Relaxed structures from a DFT study of interstitial Cl in amorphous In-Ga-Zn oxide (In:Ga:Zn = 4:1:1)

They can include metastable forms and reference structures, such as a clean host or a free molecule. Learned potentials proposed many of the starting structures, and made any amorphous part.

A periodic cell (Ga12In48O102Zn12), relaxed in r2SCAN:
174
Lattice="13.1555 0 0 0 13.1555 0 0 0 13.1555" pbc="T T T"
O 1.259 0.571 0.119
In 3.599 7.297 0.15
In 8.661 3.614 0.313
O 4.778 3.465 0.373
In 7.138 7.016 0.462
O 9.582 11.233 0.58
O 2.345 5.653 0.678
Ga 11.505 1.554 0.791
O 2.475 11.45 0.778
In 6.001 1.789 0.947
In 3.172 0.34 1.004
O 9.691 1.782 1.065
In 10.446 6.59 1.171
O 11.703 12.933 1.206
O 12.107 5.251 1.27
O 0.734 8.21 1.258
In 0.431 11.967 1.262
O 5.358 10.973 1.401
O 7.466 0.202 1.589
O 8.879 7.995 1.622
In 3.301 4.095 1.714
In 3.596 9.951 1.889
O 7.369 3.066 1.954
O 9.633 4.648 2.039
In 0.673 6.213 2
O 6.515 5.976 2.097
O 3.813 7.896 2.132
O 2.77 2.124 2.217
O 12.114 2.504 2.27
O 4.841 0.489 2.4
O 12.292 10.684 2.519
In 10.39 11.523 2.494
Ga 11.382 4.169 2.583
In 8.602 1.511 2.931
O 1.248 4.306 2.893
In 6.365 12.043 2.868
O 11.75 7.29 2.976
O 1.16 13.134 2.961
In 0.858 2.161 3.183
In 7.763 4.787 3.215
In 13.118 8.902 3.164
O 8.485 10.917 3.349
In 5.145 6.887 3.375
O 6.28 8.692 3.44
O 2.01 10.055 3.381
In 8.357 8.715 3.517
O 4.02 4.98 3.558
O 10.101 0.033 3.842
O 1.551 7.017 3.833
In 3.856 1.512 3.981
O 7.324 0.369 4.266
O 8.76 6.457 4.309
O 11.223 4.636 4.394
O 8.404 3.074 4.463
O 5.426 11.105 4.494
O 5.406 2.695 4.595
In 2.206 5.092 4.639
In 1.65 11.866 4.574
O 6.358 5.511 4.813
In 10.817 6.901 4.785
O 10.1 8.922 4.784
O 12.835 1.941 4.931
Zn 8.588 12.199 4.894
O 2.291 2.686 5.007
In 2.411 8.641 4.986
In 11.728 0.261 5.096
O 4.475 7.918 5.246
Ga 5.792 9.381 5.224
O 3.214 13.154 5.186
Ga 5.109 4.287 5.423
O 0.07 8.723 5.41
Zn 9.521 4.181 5.509
O 12.897 11.77 5.465
In 6.991 1.885 5.725
O 7.463 8.521 5.698
Ga 7.481 6.643 5.836
In 12.491 3.742 5.932
O 0.745 5.194 6.044
O 2.602 10.557 5.991
In 4.577 11.97 6.263
O 3.755 5.143 6.362
Zn 12.549 10.133 6.541
In 9.14 9.468 6.551
O 8.695 11.531 6.647
Ga 1.893 1.943 6.667
O 8.557 5.44 6.803
O 11.373 6.493 6.793
In 0.309 7.058 6.783
O 2.385 7.609 6.807
Ga 4.193 6.972 6.937
O 5.38 10.104 6.946
O 5.782 0.481 6.992
O 8.497 1.286 6.991
O 10.691 3.54 6.95
O 11.242 0.269 7.13
O 6.023 3.476 7.077
O 6.132 6.698 7.304
O 1.476 0.32 7.46
O 0.466 2.87 7.494
O 10.929 9.959 7.668
Zn 10.135 1.874 7.75
O 3.271 2.472 7.827
Ga 2.32 10.661 7.805
Zn 10.357 11.812 7.799
Zn 12.952 12.741 7.891
O 0.518 10.737 8.119
In 7.534 12.93 8.058
In 10.226 5.195 8.19
In 6.998 4.869 8.28
O 8.679 8.437 8.273
O 3.639 11.956 8.252
In 5.242 1.977 8.533
In 3.325 4.468 8.485
O 3.863 6.496 8.778
O 0.495 7.056 8.833
Zn 6.986 7.893 8.809
O 3.066 9.473 8.969
In 4.998 10.318 9.088
O 6.849 11.272 9.144
Ga 0.419 3.297 9.25
O 8.658 4.017 9.158
In 2.421 0.306 9.351
O 9.225 12.353 9.368
In 10.263 8.774 9.495
O 11.999 12.253 9.577
O 6.888 1.188 9.661
O 10.328 1.824 9.679
O 12.039 4.308 9.681
In 2.222 7.777 9.68
O 1.697 4.524 9.767
O 10.234 6.543 9.838
O 4.869 3.877 9.9
O 7.106 6.133 9.964
O 5.679 8.567 10.007
Ga 10.64 0.124 10.184
O 4.137 1.132 10.164
O 0.848 1.715 10.172
In 12.277 6.454 10.224
In 0.042 10.638 10.265
Zn 8.291 2.441 10.405
O 12.071 8.799 10.423
Ga 8.137 11.215 10.429
In 5.143 6.587 10.586
O 1.671 11.983 10.589
Zn 8.772 5.462 10.914
Zn 11.164 3.094 10.986
O 9.32 9.952 10.966
O 4.676 11.305 11.106
Zn 5.597 13.131 11.07
O 1.426 9.168 11.221
O 3.054 6.684 11.3
In 4.187 2.728 11.636
O 9.472 3.673 11.594
In 1.706 5.129 11.831
In 2.741 10.732 11.835
O 10.308 0.061 11.947
O 7.237 12.001 11.867
Ga 0.852 1.818 12.034
O 0.123 6.436 11.971
O 2.173 3.145 12.294
O 7.463 1.98 12.419
O 12.251 2.306 12.416
O 5.396 6.507 12.627
In 12.959 8.572 12.573
In 5.82 10.348 12.614
O 12.819 10.793 12.566
O 4.663 0.828 12.717
Zn 11.213 11.737 12.736
O 7.249 8.917 12.755
O 8.691 5.829 12.884
O 3.9 9.324 12.913
In 8.517 0.165 12.976
O 10.951 8.089 12.966
In 9.265 9.304 13.022

A periodic cell (ClGa12In48O102Zn12, charge -1), relaxed in r2SCAN:
175
Lattice="13.1555 0 0 0 13.1555 0 0 0 13.1555" pbc="T T T"
O 1.264 0.516 0.116
In 3.638 7.266 0.126
O 4.731 3.429 0.346
In 8.63 3.595 0.329
In 7.149 7.005 0.447
O 2.334 5.644 0.672
O 9.539 11.271 0.674
Ga 11.459 1.514 0.819
O 2.439 11.415 0.822
In 5.984 1.77 0.916
In 3.169 0.297 1.025
O 9.656 1.772 1.08
In 10.436 6.598 1.196
O 11.673 12.902 1.218
O 12.097 5.251 1.291
O 0.714 8.2 1.261
In 0.388 11.95 1.256
O 5.292 11.019 1.419
O 7.422 0.176 1.571
In 3.273 4.071 1.7
O 8.87 7.996 1.676
O 7.325 3.078 1.934
In 3.587 9.909 1.915
O 9.618 4.658 2.048
In 0.673 6.209 1.993
O 6.541 5.976 2.09
O 3.795 7.843 2.132
O 2.721 2.104 2.221
O 12.081 2.479 2.299
O 4.821 0.503 2.416
O 12.284 10.671 2.548
In 10.397 11.541 2.547
Ga 11.369 4.159 2.593
In 8.558 1.468 2.899
O 1.232 4.303 2.894
In 6.351 12.032 2.883
O 11.722 7.307 2.995
O 1.073 13.131 2.986
In 0.82 2.159 3.222
In 13.115 8.889 3.17
In 7.778 4.811 3.256
In 5.191 6.912 3.375
O 6.248 8.753 3.384
O 1.983 10.033 3.39
O 8.448 10.937 3.365
O 4.021 4.968 3.543
In 8.336 8.745 3.586
O 10.084 0.037 3.887
O 1.517 7.011 3.857
In 3.829 1.531 3.982
O 7.296 0.337 4.279
O 8.755 6.538 4.332
O 8.397 3.008 4.379
O 11.229 4.606 4.4
O 5.29 11.106 4.442
O 5.401 2.715 4.561
In 2.205 5.088 4.622
In 1.565 11.853 4.574
O 6.35 5.589 4.8
In 10.789 6.986 4.809
O 10.053 8.99 4.913
Zn 8.572 12.166 4.928
O 12.841 1.988 5.021
O 2.276 2.702 5.016
In 2.41 8.641 4.991
In 11.703 0.312 5.144
O 3.119 0.031 5.176
O 4.467 7.952 5.244
Ga 5.746 9.424 5.198
Ga 5.1 4.34 5.33
O 0.058 8.719 5.435
Zn 9.607 3.932 5.471
O 12.816 11.765 5.495
In 6.973 1.908 5.693
O 7.37 8.611 5.674
Ga 7.605 6.662 5.942
In 12.492 3.854 6.015
O 2.559 10.57 5.977
O 0.879 5.172 6.154
In 4.513 12.018 6.205
O 3.763 5.171 6.322
Zn 12.421 10.097 6.536
Ga 1.795 1.93 6.649
O 8.35 4.984 6.557
O 11.499 6.387 6.696
O 8.624 11.52 6.688
In 0.373 7.064 6.8
O 2.426 7.646 6.832
In 8.998 9.38 6.754
O 5.761 0.488 6.94
Ga 4.233 6.977 6.942
O 5.372 10.215 6.945
O 8.508 1.377 6.957
O 10.717 3.627 7.043
O 5.887 3.444 7.083
O 11.172 0.272 7.165
O 6.134 6.691 7.32
O 8.821 7.328 7.443
O 1.377 0.322 7.466
O 0.432 2.883 7.55
O 10.847 9.898 7.743
Zn 10.14 1.957 7.796
O 3.192 2.441 7.832
Ga 2.235 10.649 7.779
Zn 10.301 11.78 7.785
Zn 12.876 12.709 7.909
In 9.972 5.512 7.953
In 7.554 13.026 8.042
O 0.444 10.7 8.112
In 6.994 4.763 8.21
O 3.516 12.019 8.188
In 3.228 4.463 8.37
In 5.166 1.929 8.467
Zn 7.288 7.712 8.737
O 3.867 6.448 8.78
O 0.545 7.032 8.852
O 3.074 9.493 8.925
O 8.277 9.444 9.002
In 4.893 10.565 9.008
O 8.726 4.156 9.171
Ga 0.418 3.277 9.314
O 6.575 11.703 9.327
O 9.156 12.31 9.346
In 2.346 0.317 9.359
O 6.896 1.376 9.565
O 11.946 12.227 9.599
O 10.268 1.788 9.713
In 2.282 7.772 9.7
In 10.208 8.87 9.659
O 1.732 4.48 9.781
O 10.209 6.646 9.82
O 12.128 4.275 9.894
O 7.046 6.065 9.922
O 4.726 3.926 10.006
O 4.137 1.089 10.128
Ga 10.552 0.066 10.201
O 0.838 1.681 10.218
In 12.254 6.428 10.182
Cl 5.655 8.589 10.313
In 0.018 10.62 10.275
Ga 8.1 10.992 10.265
Zn 8.3 2.47 10.398
O 12.096 8.772 10.429
In 5.057 5.978 10.634
O 1.647 11.947 10.572
Zn 8.806 5.432 10.872
Zn 11.134 3.056 11.022
Zn 5.666 13.04 10.95
O 4.584 11.313 11.149
O 1.448 9.143 11.228
O 9.559 10.206 11.201
O 3.054 6.606 11.308
O 9.429 3.628 11.612
In 4.091 2.616 11.654
In 1.638 5.108 11.835
O 7.247 11.87 11.831
In 2.699 10.725 11.886
O 10.299 0.071 11.978
O 0.085 6.439 11.958
Ga 0.804 1.788 12.081
O 2.11 3.125 12.332
O 7.438 1.907 12.413
O 12.219 2.277 12.466
O 5.411 6.399 12.624
In 12.94 8.546 12.564
O 12.791 10.773 12.572
O 4.633 0.771 12.708
In 5.807 10.405 12.662
Zn 11.124 11.651 12.693
O 8.697 5.827 12.848
O 7.235 8.936 12.816
In 8.47 0.07 12.946
O 10.931 8.104 13.005
O 3.898 9.307 12.953
In 9.244 9.337 13.127

A periodic cell (ClGa12In48O102Zn12, charge -1), relaxed in HSE06:
175
Lattice="13.1555 0 0 0 13.1555 0 0 0 13.1555" pbc="T T T"
O 1.283 0.529 0.117
In 3.668 7.26 0.123
In 8.648 3.597 0.329
O 4.704 3.404 0.365
In 7.159 6.993 0.445
O 2.359 5.644 0.665
O 9.557 11.254 0.675
Ga 11.465 1.526 0.836
O 2.443 11.432 0.825
In 5.996 1.779 0.903
In 3.182 0.311 1.011
O 9.669 1.789 1.103
In 10.458 6.639 1.246
O 11.683 12.911 1.213
O 12.112 5.299 1.336
O 0.676 8.192 1.264
In 0.396 11.969 1.267
O 5.287 11 1.436
O 7.428 0.176 1.568
In 3.262 4.058 1.715
O 8.869 7.998 1.682
O 7.335 3.086 1.917
In 3.572 9.901 1.901
O 9.627 4.678 2.036
In 0.717 6.211 1.982
O 6.545 5.988 2.094
O 3.821 7.845 2.116
O 2.716 2.088 2.238
O 12.115 2.515 2.277
O 4.827 0.517 2.397
In 10.4 11.538 2.542
Ga 11.371 4.175 2.597
O 12.29 10.682 2.557
In 8.553 1.475 2.893
O 1.271 4.3 2.885
In 6.342 12.047 2.875
O 11.679 7.35 3.028
O 1.038 13.128 3.011
In 0.821 2.157 3.24
In 7.781 4.819 3.241
In 13.099 8.889 3.162
In 5.195 6.912 3.376
O 6.255 8.735 3.408
O 1.993 10.023 3.387
O 8.466 10.931 3.35
O 4.018 4.962 3.549
In 8.33 8.752 3.587
O 1.531 7.012 3.831
O 10.103 0.023 3.882
In 3.824 1.512 3.983
O 7.309 0.35 4.263
O 8.747 6.532 4.333
O 8.381 3.012 4.368
O 11.215 4.602 4.399
O 5.369 11.12 4.475
O 5.373 2.691 4.604
In 2.207 5.101 4.615
In 1.573 11.837 4.567
O 6.346 5.575 4.79
In 10.764 7.002 4.828
O 10.019 8.986 4.925
Zn 8.567 12.157 4.911
O 12.79 1.996 4.997
O 2.258 2.658 5.022
In 2.397 8.631 4.988
In 11.714 0.293 5.136
O 3.156 13.127 5.13
O 4.455 7.952 5.239
Ga 5.748 9.416 5.207
Ga 5.093 4.337 5.327
O 0.06 8.707 5.433
Zn 9.598 3.942 5.459
O 12.842 11.774 5.512
In 6.973 1.898 5.69
O 7.363 8.608 5.69
Ga 7.597 6.662 5.934
In 12.475 3.835 6.003
O 2.544 10.55 5.973
O 0.823 5.183 6.076
In 4.525 12.004 6.21
O 3.755 5.155 6.325
Zn 12.437 10.092 6.542
O 8.349 4.99 6.553
Ga 1.81 1.965 6.689
O 11.483 6.409 6.697
O 8.61 11.519 6.68
In 0.364 7.049 6.795
O 2.413 7.612 6.803
In 8.987 9.38 6.76
O 5.763 0.476 6.943
Ga 4.223 6.963 6.929
O 8.49 1.369 6.964
O 10.711 3.631 7.039
O 5.342 10.202 6.954
O 5.898 3.439 7.107
O 11.179 0.26 7.151
O 6.123 6.678 7.303
O 8.812 7.322 7.433
O 1.388 0.362 7.501
O 0.448 2.929 7.552
O 10.842 9.901 7.733
Zn 10.139 1.948 7.782
O 3.221 2.477 7.832
Ga 2.241 10.632 7.774
Zn 10.282 11.781 7.769
In 9.964 5.524 7.939
Zn 12.886 12.703 7.902
In 7.547 13.019 8.047
O 0.456 10.707 8.122
In 7.005 4.771 8.194
O 3.51 12.003 8.189
In 3.265 4.47 8.405
In 5.172 1.911 8.457
Zn 7.28 7.711 8.716
O 3.868 6.457 8.777
O 0.538 7.052 8.846
O 3.076 9.471 8.917
O 8.287 9.438 8.978
In 4.884 10.556 9.011
O 8.73 4.183 9.167
Ga 0.441 3.287 9.325
O 6.567 11.692 9.324
O 9.149 12.297 9.343
In 2.35 0.297 9.379
O 6.89 1.374 9.558
In 10.213 8.873 9.649
O 11.951 12.233 9.608
O 10.262 1.773 9.705
In 2.271 7.774 9.709
O 1.743 4.504 9.777
O 10.234 6.655 9.798
O 12.157 4.271 9.928
O 7.029 6.063 9.899
O 4.129 1.101 10.12
O 4.708 3.947 10.055
Ga 10.542 0.052 10.196
O 0.866 1.695 10.227
In 12.263 6.423 10.174
Cl 5.683 8.602 10.315
In 0.018 10.629 10.281
Ga 8.088 10.976 10.256
Zn 8.303 2.465 10.389
O 12.088 8.797 10.434
In 5.063 5.995 10.629
O 1.652 11.938 10.584
Zn 8.803 5.432 10.866
Zn 11.127 3.047 11.017
Zn 5.646 13.027 10.96
O 1.441 9.152 11.228
O 9.515 10.16 11.193
O 4.576 11.295 11.162
O 3.065 6.624 11.307
O 9.421 3.619 11.61
In 4.079 2.622 11.658
In 1.656 5.128 11.828
O 7.236 11.852 11.834
O 0.103 6.453 11.935
In 2.692 10.718 11.896
O 10.268 0.049 11.968
Ga 0.806 1.8 12.088
O 2.104 3.146 12.318
O 7.449 1.889 12.426
O 12.215 2.256 12.464
O 5.425 6.407 12.61
In 12.928 8.554 12.559
O 12.8 10.778 12.583
O 4.635 0.785 12.698
In 5.801 10.398 12.678
Zn 11.141 11.672 12.717
O 8.678 5.813 12.835
In 8.455 0.052 12.941
O 7.222 8.934 12.855
O 10.928 8.114 13.026
O 3.885 9.304 12.957
In 9.233 9.333 13.127

A periodic cell (Ga12In48O102Zn12), relaxed in HSE06:
174
Lattice="13.1555 0 0 0 13.1555 0 0 0 13.1555" pbc="T T T"
O 1.276 0.58 0.115
In 3.63 7.287 0.152
In 8.668 3.608 0.314
O 4.745 3.443 0.379
In 7.151 7.005 0.459
O 9.6 11.211 0.591
O 2.361 5.658 0.667
Ga 11.505 1.559 0.802
O 2.473 11.465 0.785
In 6.002 1.8 0.939
In 3.173 0.354 1.003
O 9.694 1.779 1.082
In 10.46 6.616 1.192
O 11.711 12.938 1.2
O 12.115 5.289 1.297
O 0.696 8.204 1.259
In 0.432 11.983 1.268
O 5.336 10.963 1.434
O 7.461 0.197 1.592
O 8.88 7.988 1.625
In 3.286 4.087 1.719
O 7.373 3.068 1.946
In 3.569 9.94 1.879
O 9.638 4.655 2.021
In 0.7 6.216 1.992
O 6.523 5.985 2.097
O 3.839 7.897 2.119
O 2.76 2.116 2.232
O 12.136 2.533 2.247
O 4.84 0.513 2.39
O 12.304 10.693 2.532
In 10.402 11.52 2.491
Ga 11.382 4.182 2.579
In 8.594 1.508 2.927
O 1.27 4.306 2.885
In 6.338 12.068 2.87
O 11.719 7.316 2.996
O 1.132 13.134 2.978
In 0.854 2.164 3.199
In 7.764 4.786 3.2
In 13.102 8.897 3.16
O 8.522 10.899 3.341
In 5.148 6.88 3.374
O 2.018 10.045 3.379
O 4.009 4.991 3.531
O 6.298 8.663 3.472
In 8.361 8.718 3.514
O 10.118 0.021 3.84
O 1.558 7.022 3.811
In 3.845 1.507 3.988
O 7.336 0.375 4.258
O 8.754 6.436 4.304
O 11.211 4.634 4.388
O 8.389 3.07 4.454
O 5.521 11.115 4.535
O 5.379 2.678 4.643
In 2.219 5.106 4.622
In 1.656 11.852 4.564
O 6.353 5.491 4.806
In 10.799 6.892 4.787
O 10.07 8.894 4.806
O 12.783 1.964 4.909
Zn 8.583 12.178 4.875
O 2.272 2.643 5.01
In 2.405 8.632 4.98
In 11.739 0.255 5.088
O 3.26 13.087 5.128
O 4.47 7.918 5.243
Ga 5.806 9.37 5.239
O 0.076 8.715 5.409
Zn 9.517 4.168 5.5
Ga 5.132 4.274 5.473
O 12.923 11.792 5.485
In 6.989 1.867 5.724
O 7.462 8.509 5.727
Ga 7.475 6.633 5.815
In 12.483 3.749 5.925
O 0.725 5.202 5.978
O 2.589 10.536 5.982
In 4.596 11.961 6.269
O 3.755 5.133 6.359
Zn 12.561 10.131 6.541
In 9.135 9.469 6.559
O 8.681 11.526 6.641
Ga 1.898 1.983 6.702
O 8.559 5.447 6.794
O 11.385 6.479 6.775
In 0.315 7.042 6.77
O 2.379 7.58 6.778
Ga 4.186 6.959 6.926
O 5.781 0.481 7.005
O 8.486 1.291 6.999
O 10.693 3.551 6.952
O 5.364 10.097 6.956
O 11.247 0.263 7.116
O 6.044 3.478 7.098
O 6.128 6.678 7.287
O 1.484 0.361 7.488
O 0.477 2.921 7.497
Zn 10.145 1.869 7.737
O 10.928 9.968 7.659
O 3.299 2.511 7.817
Ga 2.326 10.638 7.793
Zn 10.339 11.817 7.778
Zn 12.962 12.732 7.878
O 0.53 10.746 8.125
In 7.53 12.944 8.069
In 10.226 5.217 8.167
O 3.629 11.938 8.245
In 7.021 4.877 8.267
O 8.691 8.46 8.285
In 5.24 1.979 8.548
In 3.348 4.477 8.515
O 3.869 6.498 8.777
O 0.493 7.075 8.821
Zn 6.991 7.879 8.768
O 3.07 9.447 8.952
In 4.988 10.319 9.089
O 8.679 4.063 9.167
O 6.811 11.322 9.171
Ga 0.438 3.308 9.263
In 2.42 0.28 9.363
O 9.216 12.332 9.363
In 10.267 8.791 9.501
O 12.005 12.263 9.585
O 6.894 1.211 9.652
O 10.315 1.807 9.674
O 12.061 4.304 9.706
In 2.211 7.78 9.69
O 1.708 4.545 9.767
O 10.26 6.551 9.814
O 4.849 3.83 9.919
O 7.082 6.127 9.944
O 5.705 8.584 9.978
Ga 10.626 0.108 10.18
O 4.13 1.109 10.159
O 0.871 1.728 10.179
In 12.288 6.449 10.207
In 0.043 10.648 10.266
Zn 8.303 2.445 10.388
O 12.066 8.823 10.422
Ga 8.117 11.213 10.434
In 5.151 6.643 10.577
O 1.678 11.969 10.597
Zn 8.772 5.457 10.901
Zn 11.154 3.087 10.981
O 9.278 9.93 10.965
O 4.665 11.276 11.133
Zn 5.576 13.107 11.077
O 1.42 9.176 11.219
O 3.068 6.704 11.298
In 4.165 2.712 11.639
O 9.46 3.653 11.598
In 1.72 5.151 11.824
O 10.27 0.032 11.936
O 0.137 6.451 11.941
In 2.729 10.726 11.852
O 7.229 11.992 11.882
Ga 0.848 1.828 12.039
O 2.162 3.165 12.277
O 7.463 1.972 12.446
O 12.241 2.285 12.413
O 5.414 6.529 12.607
In 12.948 8.579 12.566
O 12.824 10.796 12.573
O 4.655 0.833 12.718
In 5.809 10.353 12.652
Zn 11.214 11.742 12.744
O 7.233 8.929 12.803
O 8.681 5.82 12.87
O 3.884 9.321 12.927
In 8.503 0.167 12.981
O 10.943 8.102 12.974
In 9.252 9.302 13.027
